Relaxed structures: In0.625Ga0.375As/In0.75Ga0.25As0.3125P0.6875 on InP(001)

Each layer is strained to the substrate's lattice, and an alloy is one quasirandom cell.

A superlattice of the two layers (As33Ga13In35P15), relaxed in r2SCAN:
96
Lattice="8.3226 0 0 0 8.3226 0 0 0 35.2423" pbc="T T T"
Ga 4.144 4.182 0.686
In 4.129 8.286 0.715
In 0.018 4.161 0.779
In 0.03 8.314 0.754
As 6.111 4.177 2.144
As 2.213 4.18 2.203
As 2.091 8.311 2.332
As 6.229 8.313 2.251
In 6.188 2.12 3.744
In 2.137 2.126 3.817
In 2.128 6.202 3.846
In 6.197 6.207 3.768
As 8.292 2.193 5.284
As 8.291 6.137 5.308
As 4.197 2.079 5.426
As 4.198 6.247 5.435
In 8.274 0.009 6.743
Ga 8.272 4.16 6.734
Ga 4.206 0.003 6.776
Ga 4.196 4.162 6.756
As 2.071 4.163 8.004
As 2.181 0.001 8.114
As 6.234 4.163 8.179
As 6.136 0.002 8.291
In 2.116 2.119 9.604
Ga 6.201 2.12 9.599
In 2.116 6.205 9.61
Ga 6.201 6.207 9.606
As 8.218 2.079 10.974
As 8.219 6.247 10.987
As 4.263 2.19 11.105
As 4.263 6.138 11.12
In 8.267 0.008 12.548
In 8.288 4.157 12.534
In 4.215 0.011 12.568
Ga 4.218 4.156 12.569
As 2.178 4.148 13.946
As 2.071 0.019 14.049
As 6.164 4.149 14.053
As 6.251 0.018 14.182
In 2.099 6.214 15.546
In 2.089 2.115 15.601
In 6.233 6.202 15.649
In 6.245 2.129 15.701
As 0.039 6.186 17.139
As 0.039 2.137 17.231
As 4.133 2.11 17.216
As 4.13 6.224 17.159
In 0.025 8.281 18.676
In 4.144 8.305 18.701
In 0.067 4.207 18.838
In 4.103 4.193 18.774
As 6.247 8.236 20.223
As 6.214 4.251 20.299
As 2.083 8.25 20.276
P 2.119 4.249 20.356
In 6.226 2.052 21.724
Ga 2.151 6.235 21.667
Ga 6.18 6.273 21.674
In 2.108 2.097 21.761
As 0.003 6.241 22.932
P 4.167 6.338 23.013
P 8.308 2.086 23.15
P 4.19 1.977 23.231
In 4.188 4.22 24.486
In 8.295 4.19 24.54
Ga 4.18 8.26 24.48
In 8.305 8.298 24.531
P 2.2 8.299 25.811
P 2.096 4.169 25.91
P 6.126 8.205 25.907
P 6.225 4.272 26.006
In 2.148 2.045 27.293
In 6.18 2.057 27.308
In 2.1 6.264 27.318
Ga 6.211 6.258 27.316
P 8.217 6.273 28.636
P 4.26 6.241 28.679
As 0.008 2.054 28.797
P 4.158 2.081 28.825
In 4.149 4.213 30.205
In 0.016 4.267 30.205
In 4.184 8.272 30.192
In 8.294 8.218 30.268
P 2.088 4.281 31.693
As 6.238 4.252 31.751
As 2.113 8.204 31.762
As 6.203 8.221 31.825
In 2.095 2.147 33.118
Ga 2.151 6.168 33.13
In 6.227 2.102 33.228
Ga 6.165 6.205 33.202
As 0.017 6.223 34.427
P 4.137 6.131 34.516
P 0.032 2.086 34.587
P 4.127 2.181 34.652
